Relaxed structures: P63cm GdInO3(10-10) on Pa-3 ZnSe2(100)

1 cell of GdInO3(10-10) on 2 of ZnSe2(100), with [1-210] along [010]; the film is strained by +2.1% and −0.7% in the plane and −0.4% along its normal. The learned potential PET-MAD placed the film on the substrate, for up to three pairs of terminations. DFT then relaxed up to 6 Å on each side of the interface, with the rest of the substrate held and the rest of the film rigid, and the same atoms of each slab alone.

The interface (24 Gd, 24 In, 72 O, 64 Se and 32 Zn atoms), relaxed in r2SCAN+rVV10:
216
Lattice="6.2798 0 0 0 12.5597 0 0 0 60.48" pbc="T T F"
Se 5.584 0.822 7.466
Se 3.84 3.956 7.463
Se 5.584 7.102 7.466
Se 3.84 10.236 7.463
Zn 3.36 0.041 8.428
Zn 6.068 3.19 8.434
Zn 3.36 6.321 8.428
Zn 6.068 9.47 8.434
Se 2.442 2.524 8.753
Se 0.701 5.669 8.755
Se 2.442 8.804 8.753
Se 0.701 11.949 8.755
Se 5.577 2.444 10.744
Se 3.848 5.583 10.744
Se 5.577 8.724 10.744
Se 3.848 11.863 10.744
Zn 3.076 3.109 11.26
Zn 0.075 6.248 11.263
Zn 3.076 9.389 11.26
Zn 0.075 12.528 11.263
Se 2.453 0.691 12.045
Se 0.694 3.829 12.046
Se 2.453 6.971 12.045
Se 0.694 10.109 12.046
Se 5.596 0.683 13.8
Se 3.823 3.823 13.8
Se 5.596 6.963 13.8
Se 3.823 10.103 13.8
Zn 3.14 0 14.483
Zn 0 3.14 14.483
Zn 3.14 6.28 14.483
Zn 0 9.42 14.483
Se 2.457 2.457 15.167
Se 0.683 5.596 15.167
Se 2.457 8.736 15.167
Se 0.683 11.876 15.167
Se 5.596 2.457 16.94
Se 3.823 5.596 16.94
Se 5.596 8.736 16.94
Se 3.823 11.876 16.94
Zn 0 0 17.623
Zn 3.14 3.14 17.623
Zn 0 6.28 17.623
Zn 3.14 9.42 17.623
Se 2.457 0.683 18.306
Se 0.683 3.823 18.306
Se 2.457 6.963 18.306
Se 0.683 10.103 18.306
Se 5.596 0.683 20.08
Se 3.823 3.823 20.08
Se 5.596 6.963 20.08
Se 3.823 10.103 20.08
Zn 3.14 0 20.763
Zn 0 3.14 20.763
Zn 3.14 6.28 20.763
Zn 0 9.42 20.763
Se 2.457 2.457 21.446
Se 0.683 5.596 21.446
Se 2.457 8.736 21.446
Se 0.683 11.876 21.446
Se 5.596 2.457 23.22
Se 3.823 5.596 23.22
Se 5.596 8.736 23.22
Se 3.823 11.876 23.22
Zn 0 0 23.903
Zn 3.14 3.14 23.903
Zn 0 6.28 23.903
Zn 3.14 9.42 23.903
Se 2.457 0.683 24.586
Se 0.683 3.823 24.586
Se 2.457 6.963 24.586
Se 0.683 10.103 24.586
Se 5.614 0.702 26.408
Se 3.827 3.802 26.424
Se 5.577 6.875 26.432
Se 3.816 10.06 26.355
Zn 2.956 6.221 26.91
Zn 3.155 0.014 26.998
Zn 0.152 3.157 26.967
Zn 0.016 9.273 27.047
Se 0.712 11.816 27.683
Se 2.506 2.408 27.805
Se 0.663 5.52 27.818
Se 2.486 8.688 27.766
Se 3.806 11.765 29.636
Se 5.46 8.783 29.688
Se 5.501 2.361 29.798
Zn 0.035 12.509 29.976
Se 4.032 5.632 30.269
Se 2.235 7.204 30.685
Se 2.433 0.746 30.824
Se 0.784 3.869 30.756
Zn 3.234 9.54 30.901
Se 0.642 10.192 30.943
Zn 3.539 3.227 31.063
Zn 0.153 6.276 31.792
O 3.372 9.923 32.917
O 3.479 3.724 33.027
O 5.378 7.414 33.026
In 5.505 9.586 33.127
In 1.326 3.287 33.256
O 1.185 5.413 33.341
Gd 3.411 6.124 33.259
Gd 3.419 12.385 33.367
O 1.682 1.302 33.527
O 5.528 11.622 33.511
O 4.373 1.203 34.848
O 2.484 7.457 34.777
In 2.363 9.551 34.846
In 4.409 3.319 34.917
Gd 0.25 0.395 34.978
O 0.195 3.065 35.035
Gd 0.273 6.688 35.017
O 0.257 9.158 34.957
O 4.51 5.446 35.107
O 2.298 11.614 35.141
O 1.412 5.457 36.672
O 5.371 11.706 36.722
Gd 3.376 0.413 36.836
O 3.406 2.961 36.778
In 1.308 3.331 36.794
Gd 3.422 6.698 36.831
O 3.365 9.192 36.751
In 5.474 9.619 36.769
O 5.595 7.497 36.947
O 1.204 1.211 36.951
O 4.359 5.4 38.457
O 2.438 11.68 38.457
In 4.445 3.258 38.604
O 0.262 3.602 38.605
Gd 0.259 6.201 38.605
In 2.352 9.538 38.605
O 0.255 9.882 38.605
Gd 0.259 12.482 38.604
O 4.533 1.138 38.757
O 2.265 7.417 38.759
O 1.393 1.137 40.271
O 5.405 7.417 40.271
In 1.306 3.257 40.424
O 3.403 3.603 40.424
Gd 3.398 6.202 40.424
In 5.493 9.538 40.424
O 3.396 9.883 40.424
Gd 3.398 12.481 40.424
O 1.219 5.4 40.572
O 5.578 11.68 40.57
Gd 0.259 0.372 42.242
O 4.269 1.138 42.242
O 0.261 2.858 42.242
In 4.446 3.26 42.242
O 4.613 5.402 42.243
Gd 0.258 6.652 42.243
O 2.529 7.418 42.243
O 0.255 9.137 42.243
In 2.35 9.538 42.242
O 2.183 11.681 42.242
O 1.219 5.4 43.913
O 5.578 11.68 43.913
In 1.305 3.258 44.06
O 3.402 3.602 44.061
Gd 3.399 6.201 44.062
In 5.492 9.538 44.061
O 3.395 9.882 44.061
Gd 3.399 12.482 44.06
O 1.393 1.138 44.214
O 5.405 7.417 44.215
O 4.533 1.137 45.727
O 2.265 7.417 45.727
In 4.446 3.257 45.88
O 0.263 3.603 45.88
Gd 0.258 6.202 45.88
In 2.353 9.538 45.88
O 0.256 9.883 45.88
Gd 0.258 12.481 45.88
O 4.359 5.4 46.028
O 2.438 11.68 46.026
Gd 3.398 0.372 47.698
O 1.129 1.138 47.698
O 3.401 2.858 47.698
In 1.306 3.26 47.698
O 1.473 5.402 47.699
Gd 3.398 6.652 47.699
O 5.669 7.418 47.699
O 3.395 9.137 47.7
In 5.49 9.538 47.698
O 5.323 11.681 47.698
O 4.37 5.391 49.332
O 2.427 11.67 49.33
Gd 0.255 6.184 49.446
Gd 0.261 12.464 49.445
In 4.471 3.259 49.481
O 0.291 3.605 49.525
In 2.325 9.539 49.481
O 0.227 9.887 49.524
O 4.533 1.148 49.636
O 2.265 7.428 49.639
O 1.425 1.135 51.077
O 5.374 7.415 51.076
In 1.388 3.284 51.33
O 3.435 3.681 51.276
Gd 3.393 6.209 51.348
In 5.409 9.564 51.329
O 3.363 9.961 51.275
Gd 3.404 12.49 51.346
O 1.231 5.438 51.433
O 5.566 11.719 51.43
Gd 0.292 0.501 52.846
Gd 0.226 6.783 52.846
O 4.402 1.283 52.937
In 4.736 3.306 52.947
O 2.394 7.562 52.936
In 2.062 9.586 52.947
O 0.483 2.776 53.113
O 4.811 5.342 53.096
O 0.036 9.058 53.115
O 1.989 11.623 53.095

The strained slab of P63cm GdInO3(10-10) alone (24 Gd, 24 In and 72 O atoms), relaxed in r2SCAN+rVV10:
120
Lattice="6.2798 0 0 0 12.5597 0 0 0 33.6" pbc="T T F"
O 1.632 1.273 6.8
O 3.592 3.804 6.812
O 5.166 7.552 6.8
O 3.206 10.083 6.812
In 1.561 3.306 6.942
O 1.242 5.327 6.944
In 5.237 9.585 6.943
O 5.556 11.606 6.944
Gd 3.435 6.11 7.015
Gd 3.363 12.389 7.015
O 4.359 1.172 8.464
O 2.439 7.452 8.464
Gd 0.255 0.409 8.551
O 0.292 2.949 8.638
In 4.515 3.326 8.596
Gd 0.263 6.689 8.551
O 0.226 9.228 8.638
In 2.283 9.605 8.596
O 4.549 5.468 8.823
O 2.248 11.747 8.823
O 1.409 5.447 10.319
O 5.388 11.727 10.318
O 3.44 2.949 10.415
In 1.329 3.345 10.444
O 3.358 9.229 10.416
In 5.469 9.625 10.444
Gd 3.377 0.438 10.483
Gd 3.421 6.718 10.483
O 1.193 1.228 10.573
O 5.605 7.508 10.574
O 4.359 5.42 12.106
O 2.438 11.7 12.106
In 4.445 3.277 12.253
O 0.262 3.621 12.254
Gd 0.259 6.221 12.255
In 2.352 9.558 12.254
O 0.255 9.902 12.254
Gd 0.259 12.501 12.253
O 4.533 1.157 12.406
O 2.265 7.436 12.408
O 1.393 1.157 13.92
O 5.405 7.437 13.92
In 1.306 3.277 14.073
O 3.403 3.622 14.073
Gd 3.398 6.221 14.073
In 5.493 9.557 14.073
O 3.396 9.902 14.073
Gd 3.398 12.501 14.073
O 1.219 5.42 14.221
O 5.578 11.7 14.219
Gd 0.259 0.391 15.891
O 4.269 1.157 15.891
O 0.261 2.877 15.891
In 4.446 3.279 15.891
O 4.613 5.421 15.892
Gd 0.258 6.671 15.891
O 2.529 7.437 15.892
O 0.255 9.156 15.893
In 2.351 9.557 15.891
O 2.183 11.701 15.891
O 1.219 5.42 17.562
O 5.578 11.7 17.562
In 1.305 3.277 17.709
O 3.402 3.621 17.71
Gd 3.399 6.221 17.711
In 5.492 9.558 17.71
O 3.395 9.902 17.71
Gd 3.399 12.501 17.709
O 1.393 1.157 17.863
O 5.405 7.436 17.865
O 4.533 1.157 19.376
O 2.265 7.437 19.376
In 4.446 3.277 19.529
O 0.263 3.622 19.529
Gd 0.258 6.221 19.529
In 2.353 9.557 19.529
O 0.256 9.902 19.529
Gd 0.259 12.501 19.529
O 4.359 5.42 19.677
O 2.438 11.7 19.675
Gd 3.399 0.391 21.347
O 1.129 1.157 21.347
O 3.401 2.877 21.347
In 1.307 3.279 21.347
O 1.473 5.421 21.348
Gd 3.398 6.671 21.348
O 5.669 7.437 21.348
O 3.395 9.156 21.349
In 5.49 9.557 21.347
O 5.323 11.701 21.347
O 4.37 5.41 22.981
O 2.428 11.69 22.979
In 4.472 3.279 23.13
Gd 0.256 6.203 23.095
In 2.325 9.558 23.13
Gd 0.261 12.484 23.093
O 0.291 3.625 23.174
O 0.227 9.906 23.173
O 4.533 1.168 23.285
O 2.265 7.447 23.288
O 1.425 1.154 24.726
O 5.375 7.435 24.725
O 3.436 3.701 24.925
O 3.363 9.981 24.924
In 1.388 3.303 24.979
Gd 3.393 6.228 24.997
In 5.409 9.584 24.978
Gd 3.404 12.509 24.995
O 1.232 5.458 25.082
O 5.566 11.738 25.079
Gd 0.293 0.521 26.495
Gd 0.226 6.802 26.495
O 4.403 1.303 26.586
In 4.736 3.325 26.596
O 2.395 7.581 26.585
In 2.062 9.606 26.596
O 4.811 5.361 26.744
O 1.989 11.642 26.744
O 0.483 2.795 26.762
O 0.037 9.078 26.764

The interface (24 Gd, 24 In, 72 O, 64 Se and 32 Zn atoms), relaxed in r2SCAN+rVV10:
216
Lattice="6.2798 0 0 0 12.5597 0 0 0 60.48" pbc="T T F"
Se 5.584 0.822 7.338
Se 3.84 3.956 7.335
Se 5.584 7.102 7.338
Se 3.84 10.236 7.335
Zn 3.36 0.041 8.3
Zn 6.068 3.19 8.306
Zn 3.36 6.321 8.3
Zn 6.068 9.47 8.306
Se 2.442 2.524 8.625
Se 0.701 5.669 8.627
Se 2.442 8.804 8.625
Se 0.701 11.949 8.627
Se 5.577 2.444 10.615
Se 3.848 5.583 10.616
Se 5.577 8.724 10.615
Se 3.848 11.863 10.616
Zn 3.076 3.109 11.132
Zn 0.075 6.248 11.134
Zn 3.076 9.389 11.132
Zn 0.075 12.528 11.134
Se 2.453 0.691 11.917
Se 0.694 3.829 11.918
Se 2.453 6.971 11.917
Se 0.694 10.109 11.918
Se 5.596 0.683 13.672
Se 3.823 3.823 13.672
Se 5.596 6.963 13.672
Se 3.823 10.103 13.672
Zn 3.14 0 14.355
Zn 0 3.14 14.355
Zn 3.14 6.28 14.355
Zn 0 9.42 14.355
Se 2.457 2.457 15.038
Se 0.683 5.596 15.038
Se 2.457 8.736 15.038
Se 0.683 11.876 15.038
Se 5.596 2.457 16.812
Se 3.823 5.596 16.812
Se 5.596 8.736 16.812
Se 3.823 11.876 16.812
Zn 0 0 17.495
Zn 3.14 3.14 17.495
Zn 0 6.28 17.495
Zn 3.14 9.42 17.495
Se 2.457 0.683 18.178
Se 0.683 3.823 18.178
Se 2.457 6.963 18.178
Se 0.683 10.103 18.178
Se 5.596 0.683 19.951
Se 3.823 3.823 19.951
Se 5.596 6.963 19.951
Se 3.823 10.103 19.951
Zn 3.14 0 20.635
Zn 0 3.14 20.635
Zn 3.14 6.28 20.635
Zn 0 9.42 20.635
Se 2.457 2.457 21.318
Se 0.683 5.596 21.318
Se 2.457 8.736 21.318
Se 0.683 11.876 21.318
Se 5.596 2.457 23.091
Se 3.823 5.596 23.091
Se 5.596 8.736 23.091
Se 3.823 11.876 23.091
Zn 0 0 23.775
Zn 3.14 3.14 23.775
Zn 0 6.28 23.775
Zn 3.14 9.42 23.775
Se 2.457 0.683 24.458
Se 0.683 3.823 24.458
Se 2.457 6.963 24.458
Se 0.683 10.103 24.458
Se 5.581 0.658 26.186
Se 3.816 10.115 26.233
Se 3.858 3.787 26.263
Se 5.597 6.931 26.277
Zn 3.115 6.154 26.742
Zn 6.203 9.372 26.945
Zn 3.128 0.126 26.959
Zn 0.101 3.004 27.008
Se 2.46 8.664 27.524
Se 0.697 11.845 27.503
Se 0.717 5.572 27.632
Se 2.504 2.482 27.693
Se 5.575 2.428 29.429
Se 5.581 8.762 29.487
Se 3.838 11.913 29.466
Zn 0.146 0.1 29.801
Zn 3.049 9.553 29.772
Zn 0.07 6.274 29.981
Se 3.883 5.434 30.076
Se 0.719 10.311 30.633
Se 0.725 3.833 30.691
Se 2.452 0.709 30.831
Se 2.421 7.195 30.774
Zn 3.014 3.84 31.842
O 4.055 2.745 33.032
O 5.982 0.176 33.23
In 3.921 0.524 33.152
O 1.984 4.732 33.26
O 5.899 6.271 33.286
In 1.623 6.856 33.32
Gd 5.954 4.011 33.427
O 3.748 11.019 33.377
O 1.341 8.88 33.465
Gd 5.93 10.355 33.459
O 0.629 2.71 34.9
O 4.963 8.949 34.923
In 0.747 0.572 34.984
O 2.859 0.983 34.974
In 4.891 6.814 35.015
Gd 2.791 9.736 34.983
Gd 2.821 3.45 35.089
O 2.818 7.105 35.059
O 4.781 4.66 35.258
O 0.807 11.04 35.268
O 1.679 4.69 36.693
O 3.948 10.991 36.714
In 3.873 0.504 36.826
O 5.981 0.91 36.838
Gd 5.942 3.447 36.912
In 1.757 6.805 36.861
O 5.932 7.129 36.852
Gd 5.95 9.727 36.892
O 3.76 2.621 37.033
O 1.846 8.917 37.023
O 2.812 0.132 38.675
In 0.717 0.533 38.676
O 0.884 2.676 38.677
Gd 2.808 3.925 38.676
O 5.08 4.692 38.677
O 2.805 6.411 38.677
In 4.901 6.812 38.676
O 4.734 8.955 38.675
Gd 2.809 10.205 38.675
O 0.54 10.971 38.676
O 3.77 2.674 40.347
O 1.848 8.954 40.347
In 3.856 0.532 40.494
O 5.952 0.876 40.495
Gd 5.949 3.475 40.495
In 1.762 6.812 40.495
O 5.946 7.156 40.494
Gd 5.949 9.755 40.494
O 1.676 4.691 40.649
O 3.943 10.971 40.647
O 4.816 4.691 42.16
O 0.804 10.971 42.16
In 0.716 0.531 42.313
O 2.813 0.877 42.313
Gd 2.809 3.476 42.313
In 4.903 6.811 42.314
O 2.806 7.157 42.313
Gd 2.809 9.755 42.313
O 0.63 2.674 42.461
O 4.988 8.954 42.46
O 5.952 0.132 44.131
In 3.857 0.533 44.132
O 4.024 2.676 44.133
Gd 5.948 3.925 44.132
O 1.94 4.692 44.133
O 5.945 6.411 44.133
In 1.761 6.812 44.132
O 1.594 8.955 44.131
Gd 5.949 10.205 44.131
O 3.68 10.971 44.132
O 0.63 2.674 45.803
O 4.988 8.954 45.803
In 0.716 0.532 45.95
O 2.812 0.876 45.951
Gd 2.809 3.475 45.951
In 4.902 6.812 45.951
O 2.806 7.156 45.95
Gd 2.809 9.755 45.95
O 4.816 4.691 46.105
O 0.803 10.971 46.103
O 1.676 4.691 47.617
O 3.944 10.971 47.616
In 3.856 0.531 47.77
O 5.953 0.877 47.77
Gd 5.949 3.476 47.77
In 1.763 6.811 47.77
O 5.946 7.157 47.77
Gd 5.949 9.755 47.769
O 3.77 2.674 47.917
O 1.849 8.954 47.916
In 0.747 0.53 49.543
Gd 2.814 3.95 49.518
O 5.074 4.703 49.543
In 4.872 6.809 49.543
Gd 2.803 10.229 49.518
O 0.544 10.983 49.543
O 2.84 0.128 49.594
O 0.884 2.671 49.576
O 2.779 6.409 49.594
O 4.734 8.951 49.574
O 3.815 2.663 51.131
O 1.805 8.944 51.133
O 5.981 0.821 51.335
O 5.919 7.103 51.333
In 3.932 0.482 51.407
Gd 5.956 3.47 51.407
In 1.688 6.763 51.408
Gd 5.943 9.751 51.405
O 1.68 4.631 51.521
O 3.94 10.91 51.52
Gd 2.819 3.331 52.928
Gd 2.802 9.613 52.93
In 1 0.506 53.021
O 4.594 4.752 52.979
In 4.625 6.786 53.02
O 1.026 11.033 52.984
O 3.035 1.011 53.185
O 0.732 2.541 53.22
O 2.591 7.292 53.185
O 4.891 8.822 53.219

The strained slab of P63cm GdInO3(10-10) alone (24 Gd, 24 In and 72 O atoms), relaxed in r2SCAN+rVV10:
120
Lattice="6.2798 0 0 0 12.5597 0 0 0 33.6" pbc="T T F"
O 6.132 0.05 6.792
O 4.175 2.581 6.777
O 5.745 6.33 6.792
O 1.422 8.861 6.777
In 4.101 0.549 6.929
O 1.816 4.807 6.927
In 1.496 6.829 6.929
O 3.781 11.087 6.927
Gd 5.9 4.027 6.995
Gd 5.977 10.306 6.995
O 0.611 2.681 8.447
O 4.986 8.961 8.446
Gd 2.794 3.447 8.535
Gd 2.803 9.727 8.535
In 0.776 0.531 8.575
O 2.831 0.923 8.625
In 4.822 6.811 8.575
O 2.766 7.202 8.625
O 4.78 4.67 8.804
O 0.817 10.95 8.804
O 1.664 4.689 10.261
O 3.933 10.969 10.26
In 3.867 0.506 10.429
O 5.978 0.861 10.396
In 1.73 6.786 10.43
O 5.899 7.14 10.396
Gd 5.937 3.431 10.455
Gd 5.94 9.71 10.454
O 3.761 2.627 10.578
O 1.836 8.907 10.577
O 2.801 0.112 12.235
In 0.706 0.514 12.235
O 0.873 2.656 12.236
Gd 2.798 3.906 12.235
O 5.069 4.672 12.236
O 2.795 6.391 12.236
In 4.89 6.792 12.235
O 4.723 8.936 12.235
Gd 2.799 10.186 12.235
O 0.529 10.952 12.235
O 3.759 2.655 13.906
O 1.838 8.935 13.906
In 3.845 0.512 14.053
O 5.942 0.856 14.054
Gd 5.939 3.456 14.055
In 1.752 6.793 14.054
O 5.935 7.137 14.054
Gd 5.939 9.736 14.053
O 1.665 4.671 14.209
O 3.933 10.952 14.206
O 4.805 4.672 15.72
O 0.793 10.951 15.72
In 0.706 0.512 15.873
O 2.803 0.857 15.873
Gd 2.798 3.456 15.873
In 4.892 6.792 15.873
O 2.796 7.137 15.873
Gd 2.798 9.736 15.873
O 0.619 2.655 16.021
O 4.978 8.935 16.019
O 5.941 0.112 17.691
In 3.846 0.514 17.691
O 4.013 2.656 17.692
Gd 5.938 3.906 17.692
O 1.929 4.672 17.692
O 5.934 6.391 17.692
In 1.75 6.792 17.691
O 1.583 8.936 17.691
Gd 5.938 10.186 17.691
O 3.669 10.952 17.691
O 0.619 2.655 19.363
O 4.978 8.935 19.362
In 0.705 0.512 19.509
O 2.802 0.856 19.51
Gd 2.799 3.456 19.511
In 4.892 6.793 19.511
O 2.795 7.137 19.51
Gd 2.799 9.736 19.51
O 4.805 4.671 19.665
O 0.793 10.952 19.663
O 1.665 4.672 21.176
O 3.933 10.951 21.176
In 3.845 0.512 21.329
O 5.942 0.857 21.329
Gd 5.938 3.456 21.329
In 1.752 6.792 21.329
O 5.936 7.137 21.329
Gd 5.938 9.736 21.329
O 3.759 2.655 21.477
O 1.838 8.935 21.475
In 0.736 0.511 23.103
O 0.874 2.651 23.135
Gd 2.804 3.93 23.078
O 5.064 4.684 23.103
In 4.862 6.79 23.102
O 4.724 8.932 23.133
Gd 2.793 10.21 23.077
O 0.534 10.964 23.102
O 2.83 0.109 23.153
O 2.768 6.39 23.154
O 3.804 2.644 24.69
O 1.794 8.925 24.692
O 5.971 0.802 24.895
O 5.909 7.084 24.892
In 3.921 0.463 24.967
Gd 5.946 3.45 24.966
In 1.678 6.743 24.968
Gd 5.932 9.732 24.964
O 1.669 4.612 25.08
O 3.93 10.891 25.079
Gd 2.809 3.311 26.488
O 4.583 4.733 26.538
Gd 2.791 9.594 26.49
O 1.015 11.014 26.543
In 0.989 0.487 26.581
In 4.614 6.767 26.579
O 3.024 0.991 26.744
O 2.581 7.272 26.744
O 0.721 2.522 26.78
O 4.88 8.803 26.778

The interface (24 Gd, 24 In, 72 O, 64 Se and 32 Zn atoms), relaxed in r2SCAN+rVV10:
216
Lattice="6.2798 0 0 0 12.5597 0 0 0 60.48" pbc="T T F"
Se 5.584 0.822 7.477
Se 3.84 3.956 7.474
Se 5.584 7.102 7.477
Se 3.84 10.236 7.474
Zn 3.36 0.041 8.439
Zn 6.068 3.19 8.444
Zn 3.36 6.321 8.439
Zn 6.068 9.47 8.444
Se 2.442 2.524 8.763
Se 0.701 5.669 8.765
Se 2.442 8.804 8.763
Se 0.701 11.949 8.765
Se 5.577 2.444 10.754
Se 3.848 5.583 10.754
Se 5.577 8.724 10.754
Se 3.848 11.863 10.754
Zn 3.076 3.109 11.27
Zn 0.075 6.248 11.273
Zn 3.076 9.389 11.27
Zn 0.075 12.528 11.273
Se 2.453 0.691 12.055
Se 0.694 3.829 12.057
Se 2.453 6.971 12.055
Se 0.694 10.109 12.057
Se 5.596 0.683 13.81
Se 3.823 3.823 13.81
Se 5.596 6.963 13.81
Se 3.823 10.103 13.81
Zn 3.14 0 14.494
Zn 0 3.14 14.494
Zn 3.14 6.28 14.494
Zn 0 9.42 14.494
Se 2.457 2.457 15.177
Se 0.683 5.596 15.177
Se 2.457 8.736 15.177
Se 0.683 11.876 15.177
Se 5.596 2.457 16.95
Se 3.823 5.596 16.95
Se 5.596 8.736 16.95
Se 3.823 11.876 16.95
Zn 0 0 17.634
Zn 3.14 3.14 17.634
Zn 0 6.28 17.634
Zn 3.14 9.42 17.634
Se 2.457 0.683 18.317
Se 0.683 3.823 18.317
Se 2.457 6.963 18.317
Se 0.683 10.103 18.317
Se 5.596 0.683 20.09
Se 3.823 3.823 20.09
Se 5.596 6.963 20.09
Se 3.823 10.103 20.09
Zn 3.14 0 20.773
Zn 0 3.14 20.773
Zn 3.14 6.28 20.773
Zn 0 9.42 20.773
Se 2.457 2.457 21.457
Se 0.683 5.596 21.457
Se 2.457 8.736 21.457
Se 0.683 11.876 21.457
Se 5.596 2.457 23.23
Se 3.823 5.596 23.23
Se 5.596 8.736 23.23
Se 3.823 11.876 23.23
Zn 0 0 23.913
Zn 3.14 3.14 23.913
Zn 0 6.28 23.913
Zn 3.14 9.42 23.913
Se 2.457 0.683 24.597
Se 0.683 3.823 24.597
Se 2.457 6.963 24.597
Se 0.683 10.103 24.597
Se 3.843 10.017 26.341
Se 5.619 0.712 26.368
Se 3.821 3.872 26.414
Se 5.581 6.896 26.411
Zn 2.975 6.292 26.981
Zn 0.08 9.26 26.981
Zn 3.228 12.449 26.991
Zn 0.012 3.228 27.097
Se 0.733 11.833 27.631
Se 2.465 2.442 27.72
Se 0.654 5.59 27.844
Se 2.484 8.711 27.783
Se 3.842 11.816 29.502
Se 5.554 2.458 29.646
Se 5.509 8.8 29.637
Zn 0.082 0.039 29.898
Se 3.879 5.651 29.987
Zn 3.006 3.175 30.065
Se 2.454 0.7 30.798
Se 0.648 3.941 30.899
Se 2.297 7.224 30.862
Zn 3.25 9.563 30.864
Se 0.664 10.244 30.885
Zn 6.067 6.744 31.079
O 5.505 7.379 32.827
O 3.487 9.904 32.821
O 3.669 3.609 33.129
In 5.609 9.532 33.123
Gd 3.604 5.942 33.241
O 1.722 1.182 33.32
In 1.591 3.213 33.306
Gd 3.55 12.385 33.334
O 1.47 5.282 33.433
O 5.633 11.561 33.518
In 2.544 9.423 34.802
In 4.625 3.182 34.918
Gd 0.477 6.577 34.929
O 2.79 7.355 34.864
O 0.431 9.007 34.881
Gd 0.426 0.327 34.971
O 4.44 1.063 34.992
O 4.847 5.341 34.994
O 2.367 11.507 34.96
O 0.395 2.812 35.056
O 1.441 5.321 36.612
In 5.69 9.442 36.746
O 3.566 9.746 36.705
O 5.776 11.547 36.659
In 1.528 3.17 36.785
O 3.615 3.534 36.77
Gd 3.618 6.122 36.791
Gd 3.603 12.354 36.8
O 1.622 1.057 36.942
O 5.622 7.361 36.938
O 4.747 1.041 38.427
O 2.48 7.321 38.427
In 4.66 3.161 38.58
O 0.477 3.507 38.58
Gd 0.473 6.106 38.58
In 2.567 9.441 38.58
O 0.47 9.787 38.58
Gd 0.473 12.386 38.58
O 4.574 5.304 38.728
O 2.652 11.584 38.726
Gd 3.613 0.276 40.398
O 1.343 1.042 40.398
O 3.615 2.762 40.397
In 1.521 3.164 40.398
O 1.688 5.306 40.399
Gd 3.612 6.556 40.398
O 5.883 7.322 40.399
O 3.609 9.041 40.399
In 5.705 9.442 40.398
O 5.538 11.585 40.398
O 4.574 5.304 42.069
O 2.652 11.584 42.069
In 4.66 3.162 42.216
O 0.476 3.506 42.217
Gd 0.473 6.105 42.218
In 2.566 9.442 42.217
O 0.47 9.787 42.217
Gd 0.473 12.386 42.216
O 4.747 1.042 42.369
O 2.479 7.321 42.371
O 1.607 1.041 43.883
O 5.62 7.321 43.883
In 1.52 3.161 44.036
O 3.617 3.507 44.036
Gd 3.613 6.106 44.036
In 5.707 9.441 44.036
O 3.61 9.787 44.036
Gd 3.613 12.386 44.036
O 1.434 5.304 44.184
O 5.792 11.584 44.182
Gd 0.473 0.276 45.854
O 4.483 1.042 45.854
O 0.475 2.762 45.854
In 4.661 3.164 45.854
O 4.827 5.306 45.855
Gd 0.472 6.556 45.855
O 2.743 7.322 45.855
O 0.469 9.041 45.856
In 2.565 9.442 45.854
O 2.398 11.585 45.854
O 1.434 5.304 47.526
O 5.792 11.584 47.525
In 1.52 3.162 47.672
O 3.616 3.506 47.673
Gd 3.613 6.105 47.674
In 5.706 9.442 47.673
O 3.61 9.787 47.673
Gd 3.613 12.386 47.673
O 1.607 1.042 47.826
O 5.619 7.321 47.828
O 4.74 1.05 49.297
O 2.488 7.33 49.298
Gd 0.474 6.117 49.414
Gd 0.471 12.398 49.413
In 4.681 3.153 49.455
O 0.499 3.467 49.496
In 2.545 9.433 49.454
O 0.448 9.749 49.496
O 4.594 5.291 49.612
O 2.632 11.572 49.61
O 1.73 5.321 51.168
O 5.497 11.602 51.169
Gd 3.603 0.278 51.318
O 1.365 1.009 51.293
O 3.634 2.742 51.251
In 1.583 3.147 51.308
Gd 3.622 6.558 51.319
O 5.862 7.289 51.292
O 3.592 9.023 51.253
In 5.643 9.427 51.307
Gd 0.54 5.998 52.838
Gd 0.407 12.28 52.84
In 4.941 3.19 52.922
O 4.648 5.222 52.894
In 2.288 9.471 52.923
O 2.582 11.503 52.894
O 5.011 1.158 53.113
O 0.693 3.687 53.094
O 2.214 7.439 53.11
O 0.258 9.966 53.091
